Relaxed structures from a DFT study of a single Mo adatom on Fe(110)

They can include metastable forms and reference structures, such as a clean host or a free molecule. Learned potentials proposed many of the starting structures, and made any amorphous part.

A clean slab (Fe64, net moment 176.8 μB), relaxed in r2SCAN+rVV10 with the first 32 atoms held:
64
Lattice="9.8893 0 0 -3.2964 9.3237 0 0 0 21.6" pbc="T T F"
Fe 0 0 2
Fe 2.472 0 2
Fe 4.945 0 2
Fe 7.417 0 2
Fe -0.824 2.331 2
Fe 1.648 2.331 2
Fe 4.121 2.331 2
Fe 6.593 2.331 2
Fe -1.648 4.662 2
Fe 0.824 4.662 2
Fe 3.296 4.662 2
Fe 5.769 4.662 2
Fe -2.472 6.993 2
Fe 0 6.993 2
Fe 2.472 6.993 2
Fe 4.945 6.993 2
Fe 0.824 1.165 4.019
Fe 3.296 1.165 4.019
Fe 5.769 1.165 4.019
Fe 8.241 1.165 4.019
Fe 0 3.496 4.019
Fe 2.472 3.496 4.019
Fe 4.945 3.496 4.019
Fe 7.417 3.496 4.019
Fe -0.824 5.827 4.019
Fe 1.648 5.827 4.019
Fe 4.121 5.827 4.019
Fe 6.593 5.827 4.019
Fe -1.648 8.158 4.019
Fe 0.824 8.158 4.019
Fe 3.296 8.158 4.019
Fe 5.769 8.158 4.019
Fe 0 0 6.03
Fe 2.472 0 6.03
Fe 4.945 0 6.03
Fe 7.417 0 6.03
Fe -0.824 2.331 6.03
Fe 1.648 2.331 6.03
Fe 4.121 2.331 6.03
Fe 6.593 2.331 6.03
Fe -1.648 4.662 6.03
Fe 0.824 4.662 6.03
Fe 3.296 4.662 6.03
Fe 5.769 4.662 6.03
Fe -2.472 6.993 6.03
Fe 0 6.993 6.03
Fe 2.472 6.993 6.03
Fe 4.945 6.993 6.03
Fe 0.824 1.165 8.018
Fe 3.296 1.165 8.018
Fe 5.769 1.165 8.018
Fe 8.241 1.165 8.018
Fe 0 3.496 8.018
Fe 2.472 3.496 8.018
Fe 4.945 3.496 8.018
Fe 7.417 3.496 8.018
Fe -0.824 5.827 8.018
Fe 1.648 5.827 8.018
Fe 4.121 5.827 8.018
Fe 6.593 5.827 8.018
Fe -1.648 8.158 8.018
Fe 0.824 8.158 8.018
Fe 3.296 8.158 8.018
Fe 5.769 8.158 8.018

A clean slab (Fe64, net moment 164.5 μB), relaxed in RPBE with the first 32 atoms held:
64
Lattice="9.9101 0 0 -3.3034 9.3433 0 0 0 21.6454" pbc="T T F"
Fe 0 0 2.004
Fe 2.478 0 2.004
Fe 4.955 0 2.004
Fe 7.433 0 2.004
Fe -0.826 2.336 2.004
Fe 1.652 2.336 2.004
Fe 4.129 2.336 2.004
Fe 6.607 2.336 2.004
Fe -1.652 4.672 2.004
Fe 0.826 4.672 2.004
Fe 3.303 4.672 2.004
Fe 5.781 4.672 2.004
Fe -2.478 7.007 2.004
Fe 0 7.007 2.004
Fe 2.478 7.007 2.004
Fe 4.955 7.007 2.004
Fe 0.826 1.168 4.027
Fe 3.303 1.168 4.027
Fe 5.781 1.168 4.027
Fe 8.258 1.168 4.027
Fe 0 3.504 4.027
Fe 2.478 3.504 4.027
Fe 4.955 3.504 4.027
Fe 7.433 3.504 4.027
Fe -0.826 5.84 4.027
Fe 1.652 5.84 4.027
Fe 4.129 5.84 4.027
Fe 6.607 5.84 4.027
Fe -1.652 8.175 4.027
Fe 0.826 8.175 4.027
Fe 3.303 8.175 4.027
Fe 5.781 8.175 4.027
Fe 0 0 6.088
Fe 2.478 0 6.088
Fe 4.955 0 6.088
Fe 7.433 0 6.088
Fe -0.826 2.336 6.088
Fe 1.652 2.336 6.088
Fe 4.129 2.336 6.088
Fe 6.607 2.336 6.088
Fe -1.652 4.672 6.088
Fe 0.826 4.672 6.088
Fe 3.303 4.672 6.088
Fe 5.781 4.672 6.088
Fe -2.478 7.007 6.088
Fe 0 7.007 6.088
Fe 2.478 7.007 6.088
Fe 4.955 7.007 6.088
Fe 0.826 1.168 8.117
Fe 3.303 1.168 8.117
Fe 5.781 1.168 8.117
Fe 8.258 1.168 8.117
Fe 0 3.504 8.117
Fe 2.478 3.504 8.117
Fe 4.955 3.504 8.117
Fe 7.433 3.504 8.117
Fe -0.826 5.84 8.117
Fe 1.652 5.84 8.117
Fe 4.129 5.84 8.117
Fe 6.607 5.84 8.117
Fe -1.652 8.175 8.117
Fe 0.826 8.175 8.117
Fe 3.303 8.175 8.117
Fe 5.781 8.175 8.117
